Relaxed crystal structures

HfGeSe (P4/nmm), relaxed in r2SCAN+rVV10:
{"group": "P4/nmm", "origin": 2, "cell": {"a": 3.691, "c": 8.205}, "sites": [["Ge", "2a", 0.75, 0.25, 0], ["Hf", "2c", 0.25, 0.25, 0.2605], ["Se", "2c", 0.25, 0.25, 0.621]]}

CsHf2Ge2As2 (I4/mmm), relaxed in r2SCAN+rVV10:
{"group": "I4/mmm", "cell": {"a": 3.607, "c": 24.329}, "sites": [["Cs", "2a", 0, 0, 0], ["Hf", "4e", 0, 0, 0.1584], ["Ge", "4d", 0, 0.5, 0.25], ["As", "4e", 0, 0, 0.3858]]}

CsHf2Ge2S2 (I4/mmm), relaxed in r2SCAN+rVV10:
{"group": "I4/mmm", "cell": {"a": 3.556, "c": 23.335}, "sites": [["Cs", "2a", 0, 0, 0], ["Hf", "4e", 0, 0, 0.1595], ["Ge", "4d", 0, 0.5, 0.25], ["S", "4e", 0, 0, 0.3896]]}

CsNb2Ge2As2 (I4/mmm), relaxed in r2SCAN+rVV10:
{"group": "I4/mmm", "cell": {"a": 3.554, "c": 23.725}, "sites": [["Cs", "2a", 0, 0, 0], ["Nb", "4e", 0, 0, 0.164], ["Ge", "4d", 0, 0.5, 0.25], ["As", "4e", 0, 0, 0.3835]]}

KNiGe (P4/nmm), relaxed in r2SCAN+rVV10:
{"group": "P4/nmm", "origin": 2, "cell": {"a": 4.24, "c": 7.51}, "sites": [["Ni", "2a", 0.75, 0.25, 0], ["Ge", "2c", 0.25, 0.25, 0.1349], ["K", "2c", 0.25, 0.25, 0.6595]]}

Cs2YNi4Ge4 (I4/mmm), relaxed in r2SCAN+rVV10:
{"group": "I4/mmm", "cell": {"a": 4.062, "c": 33.436}, "sites": [["Y", "2a", 0, 0, 0], ["Ge", "4e", 0, 0, 0.4623], ["Ni", "8g", 0, 0.5, 0.0714], ["Ge", "4e", 0, 0, 0.1054], ["Cs", "4e", 0, 0, 0.3294]]}

K2YNi4Ge4 (I4/mmm), relaxed in r2SCAN+rVV10:
{"group": "I4/mmm", "cell": {"a": 4.028, "c": 29.4}, "sites": [["Y", "2a", 0, 0, 0], ["Ge", "4e", 0, 0, 0.4572], ["Ni", "8g", 0, 0.5, 0.0823], ["Ge", "4e", 0, 0, 0.1223], ["K", "4e", 0, 0, 0.3178]]}

K2SrNi4Ge4 (I4/mmm), relaxed in r2SCAN+rVV10:
{"group": "I4/mmm", "cell": {"a": 4.128, "c": 26.676}, "sites": [["Sr", "2a", 0, 0, 0], ["Ge", "4e", 0, 0, 0.4417], ["Ni", "8g", 0, 0.5, 0.0984], ["Ge", "4e", 0, 0, 0.1411], ["K", "4e", 0, 0, 0.3002]]}

K2SrNi4Ge4 (I4/mmm), relaxed in r2SCAN:
{"group": "I4/mmm", "cell": {"a": 4.138, "c": 30.875}, "sites": [["Sr", "2a", 0, 0, 0], ["Ge", "4e", 0, 0, 0.4497], ["Ni", "8g", 0, 0.5, 0.085], ["Ge", "4e", 0, 0, 0.1201], ["K", "4e", 0, 0, 0.3225]]}

K2LaCo4Ge4 (I4/mmm), relaxed in r2SCAN+rVV10:
{"group": "I4/mmm", "cell": {"a": 4.151, "c": 25.437}, "sites": [["La", "2a", 0, 0, 0], ["Ge", "4e", 0, 0, 0.4462], ["Co", "8g", 0, 0.5, 0.0979], ["Ge", "4e", 0, 0, 0.1425], ["K", "4e", 0, 0, 0.2969]]}

Rb2LaCo4Ge4 (I4/mmm), relaxed in r2SCAN+rVV10:
{"group": "I4/mmm", "cell": {"a": 4.102, "c": 32.203}, "sites": [["La", "2a", 0, 0, 0], ["Ge", "4e", 0, 0, 0.4571], ["Co", "8g", 0, 0.5, 0.0781], ["Ge", "4e", 0, 0, 0.1129], ["Rb", "4e", 0, 0, 0.3245]]}

KLaCo3Ge3 (P4/nmm), relaxed in r2SCAN+rVV10:
{"group": "P4/nmm", "origin": 2, "cell": {"a": 4.147, "c": 17.687}, "sites": [["Co", "2a", 0.75, 0.25, 0], ["Co", "4f", 0.75, 0.25, 0.2823], ["Ge", "2c", 0.25, 0.25, 0.0635], ["Ge", "2c", 0.25, 0.25, 0.2197], ["Ge", "2c", 0.25, 0.25, 0.6539], ["La", "2c", 0.25, 0.25, 0.8573], ["K", "2c", 0.25, 0.25, 0.4332]]}

K2La3Co8Ge8 (I4/mmm), relaxed in r2SCAN+rVV10:
{"group": "I4/mmm", "cell": {"a": 4.14, "c": 45.47}, "sites": [["La", "2a", 0, 0, 0], ["La", "4e", 0, 0, 0.3895], ["Co", "8g", 0, 0.5, 0.0551], ["Co", "8g", 0, 0.5, 0.1651], ["Ge", "4e", 0, 0, 0.4697], ["Ge", "4e", 0, 0, 0.0799], ["Ge", "4e", 0, 0, 0.1406], ["Ge", "4e", 0, 0, 0.31], ["K", "4e", 0, 0, 0.2239]]}

KLaCo3Ge3 (P4/nmm), relaxed in PBEsol:
{"group": "P4/nmm", "origin": 2, "cell": {"a": 3.981, "c": 20.547}, "sites": [["Co", "2a", 0.75, 0.25, 0], ["Co", "4f", 0.75, 0.25, 0.2517], ["Ge", "2c", 0.25, 0.25, 0.0582], ["Ge", "2c", 0.25, 0.25, 0.1949], ["Ge", "2c", 0.25, 0.25, 0.6909], ["La", "2c", 0.25, 0.25, 0.8752], ["K", "2c", 0.25, 0.25, 0.3966]]}

KLaCo3Ge3 (P4/nmm), no spin, relaxed in r2SCAN+rVV10:
{"group": "P4/nmm", "origin": 2, "cell": {"a": 3.989, "c": 20.766}, "sites": [["Co", "2a", 0.75, 0.25, 0], ["Co", "4f", 0.75, 0.25, 0.252], ["Ge", "2c", 0.25, 0.25, 0.0575], ["Ge", "2c", 0.25, 0.25, 0.1962], ["Ge", "2c", 0.25, 0.25, 0.6914], ["La", "2c", 0.25, 0.25, 0.8751], ["K", "2c", 0.25, 0.25, 0.3966]]}

KLaCo3Ge3 (P4/nmm), relaxed in r2SCAN+rVV10:
{"group": "P4/nmm", "origin": 2, "cell": {"a": 4.107, "c": 20.223}, "sites": [["Co", "2a", 0.75, 0.25, 0], ["Co", "4f", 0.75, 0.25, 0.2494], ["Ge", "2c", 0.25, 0.25, 0.0562], ["Ge", "2c", 0.25, 0.25, 0.1941], ["Ge", "2c", 0.25, 0.25, 0.6955], ["La", "2c", 0.25, 0.25, 0.8742], ["K", "2c", 0.25, 0.25, 0.3927]]}

KLaCo3Ge3 (P4/nmm), relaxed in r2SCAN+rVV10:
{"group": "P4/nmm", "origin": 2, "cell": {"a": 4.173, "c": 17.41}, "sites": [["Ge", "2a", 0.75, 0.25, 0], ["Co", "4f", 0.75, 0.25, 0.2816], ["Co", "2c", 0.25, 0.25, 0.071], ["Ge", "2c", 0.25, 0.25, 0.2103], ["Ge", "2c", 0.25, 0.25, 0.6549], ["La", "2c", 0.25, 0.25, 0.8613], ["K", "2c", 0.25, 0.25, 0.4331]]}
